Relaxed structures from a DFT study of gaseous AlH3(SMe2); name: (dimethyl sulfide)trihydridoaluminium

They can include metastable forms and fragments. An ion may have rearranged or come apart. Learned potentials proposed many of the starting structures.

The neutral form of AlH3(SMe2) (1 Al, 2 C, 9 H and 1 S atoms, singlet), relaxed in ωB97X-D3(BJ):
13
pbc="F F F"
Al -0.134 -0.187 -1.982
H 0.203 -1.691 -2.407
H -1.619 0.106 -1.447
H 0.638 1.021 -2.69
C -0.105 -1.278 1.083
S 0.95 -0.133 0.189
C 0.332 1.439 0.795
H 0.129 -2.285 0.712
H -1.161 -1.051 0.879
H 0.108 -1.223 2.159
H 0.553 1.542 1.866
H -0.748 1.514 0.608
H 0.855 2.226 0.234

The cation of AlH3(SMe2) (1 Al, 2 C, 9 H and 1 S atoms, charge +1, doublet), relaxed in ωB97X-D3(BJ):
13
pbc="F F F"
Al 0.084 -0.044 -1.937
H 0.034 -1.648 -2.408
H -1.26 -1.045 -1.956
H 0.377 1.267 -2.72
C -0.203 -1.22 1.101
S 0.879 -0.069 0.234
C 0.378 1.542 0.869
H -0.011 -2.22 0.688
H -1.258 -0.946 0.975
H 0.079 -1.208 2.162
H 0.678 1.594 1.924
H -0.705 1.693 0.769
H 0.928 2.303 0.298

The anion of AlH3(SMe2) (1 Al, 2 C, 9 H and 1 S atoms, charge -1, doublet), relaxed in ωB97X-D3(BJ):
13
pbc="F F F"
Al 0.011 0.063 -2.102
H 0.645 -0.956 -3.203
H -1.318 -0.566 -1.382
H -0.352 1.531 -2.723
C -0.659 -1.796 1.736
S 1.604 0.365 -0.477
C 0.655 1.504 0.568
H -1.39 -2.267 2.399
H -0.929 -1.501 0.718
H 0.362 -1.621 2.083
H 1.283 1.848 1.405
H -0.238 1.012 0.986
H 0.326 2.384 -0.007

The neutral form of AlH2(SMe2) (1 Al, 2 C, 8 H and 1 S atoms, doublet), relaxed in ωB97X-D3(BJ):
12
pbc="F F F"
Al -2.131 0.65 0.265
H -1.853 -0.632 1.202
H -2.011 2.094 0.949
C 0.206 -1.087 -1.248
S 0.071 0.64 -0.768
C 1.114 0.639 0.698
H -0.138 -1.724 -0.432
H 1.238 -1.315 -1.513
H -0.435 -1.231 -2.118
H 2.148 0.432 0.418
H 1.043 1.633 1.139
H 0.745 -0.1 1.409

The cation of AlH2(SMe2) (1 Al, 2 C, 8 H and 1 S atoms, charge +1, singlet), relaxed in ωB97X-D3(BJ):
12
pbc="F F F"
Al -1.599 -0.166 -1.44
H -1.014 0.089 -2.86
H -2.955 -0.14 -0.674
C 1.55 0.136 -0.517
S 0.101 -0.807 0.003
C -0.335 -0.092 1.602
H 1.357 1.206 -0.48
H 2.372 -0.131 0.146
H 1.788 -0.176 -1.534
H -0.435 0.99 1.535
H 0.447 -0.364 2.309
H -1.277 -0.545 1.91

The anion of AlH2(SMe2) (1 Al, 2 C, 8 H and 1 S atoms, charge -1, singlet), relaxed in ωB97X-D3(BJ):
12
pbc="F F F"
Al -2.432 0.091 -0.156
H -1.684 -0.945 0.976
H -2.389 1.494 0.786
C 0.596 -0.86 -1.276
S -0.005 0.725 -0.684
C 0.85 0.745 0.899
H 0.256 -1.638 -0.59
H 1.686 -0.861 -1.362
H 0.143 -1.029 -2.253
H 1.938 0.769 0.77
H 0.514 1.639 1.422
H 0.528 -0.13 1.467
